Relaxed structures: Zr2GaC

In Zr2GaC, every Ga atom was replaced by Si, Zn or Ge. Each began in the structure of Zr2GaC, and the atoms and the lattice relaxed within its symmetry.

Zr2ZnC (P63/mmc), relaxed in PBEsol (Quantum ESPRESSO):
{"group": "P6_3/mmc", "cell": {"a": 3.276, "c": 14.261}, "sites": [["C", "2a", 0, 0, 0], ["Zn", "2c", "1/3", "2/3", 0.25], ["Zr", "4f", "1/3", "2/3", 0.5887]]}

Zr2SiC (P63/mmc), held on the lattice of Zr2GaC, relaxed in r2SCAN (VASP):
{"group": "P6_3/mmc", "cell": {"a": 3.333, "c": 14.155}, "sites": [["C", "2a", 0, 0, 0], ["Si", "2c", "1/3", "2/3", 0.25], ["Zr", "4f", "1/3", "2/3", 0.5929]]}

Zr2SiC (P63/mmc), held on the lattice of Zr2GaC, relaxed in PBEsol (Quantum ESPRESSO):
{"group": "P6_3/mmc", "cell": {"a": 3.297, "c": 14.106}, "sites": [["C", "2a", 0, 0, 0], ["Si", "2c", "1/3", "2/3", 0.25], ["Zr", "4f", "1/3", "2/3", 0.5927]]}
